Relaxed structures: Pnma Co2Si(001) on Fm-3m SrO(100)

3 cells of Co2Si(001) on 4 of SrO(100), with [010] along [011]; the film is strained by +1.2% and −0.5% in the plane and +0.0% along its normal. The learned potential PET-MAD placed the film on the substrate, for up to three pairs of terminations. DFT then relaxed up to 6 Å on each side of the interface, with the rest of the substrate held and the rest of the film rigid, and the same atoms of each slab alone.

The interface (48 Co, 28 O, 24 Si and 28 Sr atoms), relaxed in r2SCAN+rVV10:
128
Lattice="3.6408 0 0 0 14.5632 0 0 0 43.2" pbc="T T F"
Sr 3.64 0 6.502
Sr 3.64 3.641 6.502
Sr 3.64 7.282 6.502
Sr 3.64 10.922 6.502
O 1.819 1.816 6.573
O 1.819 5.457 6.573
O 1.819 9.098 6.573
O 1.819 12.738 6.573
O 3.639 0.001 9.053
Sr 1.821 1.822 9.052
O 3.639 3.642 9.053
Sr 1.821 5.463 9.052
O 3.639 7.283 9.053
Sr 1.821 9.104 9.052
O 3.639 10.924 9.053
Sr 1.821 12.744 9.052
Sr 0 0 11.633
O 1.82 1.82 11.633
Sr 0 3.641 11.633
O 1.82 5.461 11.633
Sr 0 7.282 11.633
O 1.82 9.102 11.633
Sr 0 10.922 11.633
O 1.82 12.743 11.633
O 0 0 14.208
Sr 1.82 1.82 14.208
O 0 3.641 14.208
Sr 1.82 5.461 14.208
O 0 7.282 14.208
Sr 1.82 9.102 14.208
O 0 10.922 14.208
Sr 1.82 12.743 14.208
Sr 0 0 16.782
O 1.82 1.82 16.782
Sr 0 3.641 16.782
O 1.82 5.461 16.782
Sr 0 7.282 16.782
O 1.82 9.102 16.782
Sr 0 10.922 16.782
O 1.82 12.743 16.782
Sr 1.822 9.106 19.294
O 0.002 10.868 19.302
Sr 1.822 12.77 19.311
O 0.002 14.56 19.339
Sr 1.822 1.833 19.379
O 0.002 3.68 19.38
Sr 1.822 5.47 19.366
O 0.002 7.342 19.352
Sr 0.004 10.983 21.827
O 1.824 12.593 21.755
O 1.824 1.813 21.852
O 1.824 5.675 21.854
Sr 0.004 7.339 21.934
Sr 0.004 3.674 22.001
Sr 0.004 14.512 21.951
O 1.824 9.106 22.152
Co 1.825 6.002 23.813
Co 1.825 1.773 23.877
Si 1.825 9.342 23.906
Co 1.826 11.839 23.99
Si 1.825 13.999 24.448
Si 1.825 3.919 24.478
Co 0.004 10.279 24.892
Co 0.005 0.552 25.118
Co 0.005 5.33 25.081
Co 0.005 7.854 25.119
Co 0.005 12.744 25.42
Co 0.005 2.965 25.474
Si 1.825 6.755 26.075
Si 1.825 1.768 26.217
Si 1.825 11.483 26.171
Co 1.825 9.164 26.388
Co 1.825 4.423 26.608
Co 1.825 14.073 26.634
Co 0.005 1.177 27.447
Co 0.005 6.075 27.358
Co 0.005 10.853 27.357
Si 0.005 8.572 27.603
Si 0.005 3.761 27.717
Si 0.005 13.414 27.707
Co 1.825 7.437 28.426
Co 1.825 2.569 28.481
Co 1.825 12.249 28.471
Co 1.826 0.142 28.949
Co 1.826 5.025 28.934
Co 1.826 9.838 28.865
Si 0.006 1.315 29.695
Si 0.006 6.169 29.695
Si 0.006 11.023 29.695
Co 0.005 3.607 29.976
Co 0.005 8.461 29.976
Co 0.005 13.315 29.976
Co 1.825 1.938 30.885
Co 1.825 6.792 30.885
Co 1.825 11.647 30.885
Si 1.825 4.228 31.163
Si 1.825 9.082 31.163
Si 1.825 13.937 31.163
Co 0.005 0.529 31.932
Co 0.005 5.383 31.932
Co 0.005 10.238 31.932
Co 0.004 2.953 32.366
Co 0.004 7.808 32.366
Co 0.004 12.662 32.366
Si 1.825 1.83 33.18
Si 1.825 6.684 33.18
Si 1.825 11.539 33.18
Co 1.824 4.386 33.459
Co 1.824 9.24 33.459
Co 1.824 14.095 33.459
Co 0.004 1.18 34.302
Co 0.004 6.034 34.302
Co 0.004 10.888 34.302
Si 0.005 3.691 34.563
Si 0.005 8.545 34.563
Si 0.005 13.399 34.563
Co 1.823 2.559 35.472
Co 1.823 7.414 35.472
Co 1.823 12.268 35.472
Co 1.825 0.164 35.83
Co 1.825 5.019 35.83
Co 1.825 9.873 35.83
Si 0.004 1.431 36.589
Si 0.004 6.286 36.589
Si 0.004 11.14 36.589
Co 0.005 3.777 36.748
Co 0.005 8.632 36.748
Co 0.005 13.486 36.748

The strained slab of Pnma Co2Si(001) alone (48 Co and 24 Si atoms), relaxed in r2SCAN+rVV10:
72
Lattice="3.6408 0 0 0 14.5632 0 0 0 25.92" pbc="T T F"
Co 1.829 1.861 6.585
Co 1.829 6.715 6.585
Co 1.829 11.569 6.585
Si 1.829 4.214 6.754
Si 1.829 9.069 6.754
Si 1.829 13.923 6.754
Co 0.008 0.569 7.553
Co 0.008 5.423 7.553
Co 0.008 10.278 7.553
Co 0.009 3.045 7.851
Co 0.009 7.899 7.851
Co 0.009 12.754 7.851
Si 1.829 1.873 8.778
Si 1.829 6.727 8.778
Si 1.829 11.582 8.778
Co 1.829 4.388 9.058
Co 1.829 9.243 9.058
Co 1.829 14.097 9.058
Co 0.008 1.177 9.928
Co 0.008 6.032 9.928
Co 0.008 10.886 9.928
Si 0.009 3.729 10.187
Si 0.009 8.583 10.187
Si 0.009 13.438 10.187
Co 1.829 2.586 11.009
Co 1.829 7.44 11.009
Co 1.829 12.294 11.009
Co 1.829 0.156 11.444
Co 1.829 5.011 11.444
Co 1.829 9.865 11.444
Si 0.009 1.331 12.225
Si 0.009 6.185 12.225
Si 0.009 11.04 12.225
Co 0.008 3.623 12.505
Co 0.008 8.477 12.505
Co 0.008 13.332 12.505
Co 1.829 1.954 13.415
Co 1.829 6.809 13.415
Co 1.829 11.663 13.415
Si 1.829 4.244 13.693
Si 1.829 9.098 13.693
Si 1.829 13.953 13.693
Co 0.008 0.545 14.461
Co 0.008 5.4 14.461
Co 0.008 10.254 14.461
Co 0.007 2.97 14.895
Co 0.007 7.824 14.895
Co 0.007 12.678 14.895
Si 1.828 1.846 15.71
Si 1.828 6.701 15.71
Si 1.828 11.555 15.71
Co 1.828 4.402 15.988
Co 1.828 9.256 15.988
Co 1.828 14.111 15.988
Co 0.007 1.196 16.831
Co 0.007 6.05 16.831
Co 0.007 10.905 16.831
Si 0.008 3.707 17.093
Si 0.008 8.561 17.093
Si 0.008 13.416 17.093
Co 1.827 2.575 18.001
Co 1.827 7.43 18.001
Co 1.827 12.284 18.001
Co 1.829 0.18 18.36
Co 1.829 5.035 18.36
Co 1.829 9.889 18.36
Si 0.007 1.448 19.118
Si 0.007 6.302 19.118
Si 0.007 11.156 19.118
Co 0.009 3.793 19.278
Co 0.009 8.648 19.278
Co 0.009 13.502 19.278
